Relaxed structures from a DFT study of Ga on Zr's site next to a vacancy of O in ZrO2 (P21/c); on the O site with 3 Zr at 2.05 to 2.16 Å

They can include metastable forms, forms that only their symmetry keeps from distorting, and reference structures, such as a clean host or a free molecule. Many lattices were held, and may come from another functional. Learned potentials proposed many of the starting structures, and made any amorphous part.

A supercell with the defect (1 Ga, 95 O and 47 Zr atoms, charge -1), relaxed in r2SCAN:
143
Lattice="-4.2917 -10.4497 -5.2508 4.2917 -10.4497 5.2508 -11.1685 5.2249 5.2802" pbc="T T T"
Zr -3.415 -10.277 -3.761
O -4.967 -9.11 -2.734
O -4.505 -11.772 -2.455
O -4.478 -6.573 -2.5
O -2.629 -14.791 -1.807
O -2.624 -9.562 -1.834
O -7.772 -9.534 -1.818
O -2.613 -4.318 -1.832
Zr -6.066 -10.667 -1.491
Zr -6.038 -5.438 -1.518
Zr -3.829 -13.282 -1.09
Zr -3.8 -8.065 -1.102
Zr -8.972 -8.047 -1.081
O -2.094 -17.461 -0.844
O -7.269 -12.158 -0.77
O -2.107 -12.176 -0.795
O -12.384 -6.959 -0.791
O -7.243 -6.938 -0.791
O -2.091 -6.95 -0.783
O -0.326 -19.707 -0.137
O -5.391 -14.418 -0.1
O -0.242 -14.413 -0.122
O -10.533 -9.181 -0.097
O -5.371 -9.174 -0.097
O -0.243 -9.188 -0.126
O -10.546 -3.962 -0.096
O -0.253 -3.966 -0.118
O -5.373 -3.939 -0.119
O -10.056 -6.497 0.138
O -4.905 -6.486 0.118
O -4.925 -11.727 0.154
O -3.055 -13.951 0.818
O -8.192 -8.732 0.816
O -3.021 -8.747 0.812
O -13.404 -3.532 0.802
O -8.205 -3.506 0.82
O -3.022 -3.503 0.779
Zr -1.318 -18.098 1.109
Zr -6.513 -12.856 1.127
Zr -1.336 -12.855 1.108
Zr -11.649 -7.628 1.116
Zr -6.479 -7.611 1.113
Zr -1.313 -7.621 1.11
Zr -11.682 -2.408 1.112
Zr -6.493 -2.388 1.121
Zr -1.304 -2.345 1.095
Zr -4.243 -15.457 1.546
Zr 0.907 -15.454 1.514
Zr 0.938 -10.293 1.459
Zr -9.405 -10.232 1.544
Zr -4.246 -10.232 1.544
Zr -9.413 -5.01 1.545
Zr -4.239 -4.988 1.51
Zr 0.914 -4.981 1.512
Zr -4.265 0.212 1.555
O -2.524 -16.577 1.814
O -2.509 -11.336 1.839
O -7.683 -6.113 1.834
O -2.528 -6.118 1.82
O -7.697 -0.885 1.836
O -7.685 -11.344 1.851
O -12.821 -6.115 1.85
O -2.548 -0.891 1.872
O -5.806 -14.325 2.531
O -0.662 -14.329 2.506
O -10.972 -9.108 2.535
O -5.811 -9.107 2.527
O -10.987 -3.886 2.525
O -5.818 -3.88 2.51
O -0.659 -3.864 2.518
O -5.829 1.351 2.527
O -0.505 -9.106 2.559
O -5.336 -6.565 2.734
O -5.327 -17.014 2.754
O -10.497 -11.757 2.78
O -5.344 -11.785 2.779
O -0.169 -11.779 2.751
O -10.491 -6.568 2.767
O -0.21 -6.551 2.752
O -10.511 -1.353 2.771
O -5.364 -1.335 2.765
O -8.62 -14.785 3.447
O -3.471 -14.779 3.437
O -8.626 -9.552 3.441
O -3.451 -9.539 3.429
O -3.478 -4.311 3.41
O -8.662 0.904 3.44
O -8.653 -4.338 3.46
Zr -6.923 -15.899 3.741
Zr -1.756 -10.676 3.745
Zr -12.084 -5.448 3.738
Zr -6.915 -5.447 3.738
Zr -1.781 -5.426 3.724
Zr -6.958 -0.203 3.748
Zr -12.073 -10.674 3.753
Zr -6.932 -10.686 3.766
Zr -12.063 -0.213 3.761
Ga 2.573 -10.218 3.904
Zr -9.893 -13.347 4.147
Zr -4.685 -13.282 4.171
Zr 0.532 -13.251 4.162
Zr -9.817 -8.064 4.171
Zr -4.691 -8.052 4.161
Zr 0.426 -7.997 4.183
Zr -9.84 -2.828 4.175
Zr -4.692 -2.835 4.178
Zr -9.894 2.472 4.151
O -8.145 -12.185 4.467
O -2.964 -12.162 4.463
O 2.185 -12.032 4.509
O -8.116 -6.942 4.467
O -2.954 -6.942 4.453
O -8.126 -1.727 4.465
O -1.107 -9.179 5.145
O -6.27 -3.952 5.134
O -6.246 -9.186 5.155
O -5.778 -6.484 5.331
O -10.956 -11.743 5.399
O -5.8 -11.733 5.401
O -0.631 -11.713 5.387
O -10.94 -6.508 5.383
O -0.605 -6.512 5.37
O -10.924 -1.276 5.407
O -5.783 -1.267 5.392
O -10.803 3.816 5.54
O 1.244 -8.763 6.021
O -9.071 -8.739 6.074
O -3.917 -8.726 6.062
O -9.089 -3.49 6.13
O -3.915 -3.519 6.053
O -9.031 1.684 6.073
Zr -7.347 -7.568 6.422
Zr -2.222 -7.61 6.374
Zr -7.341 -2.389 6.391
Zr -5.135 -10.217 6.804
Zr -5.174 -5.031 6.83
O -8.57 -11.368 7.112
O -8.567 -6.114 7.085
O -3.354 -6.083 7.071
O -8.547 -0.886 7.107
O -6.625 -3.801 7.739
O -6.734 -9.137 7.784
O -6.045 -6.659 7.893
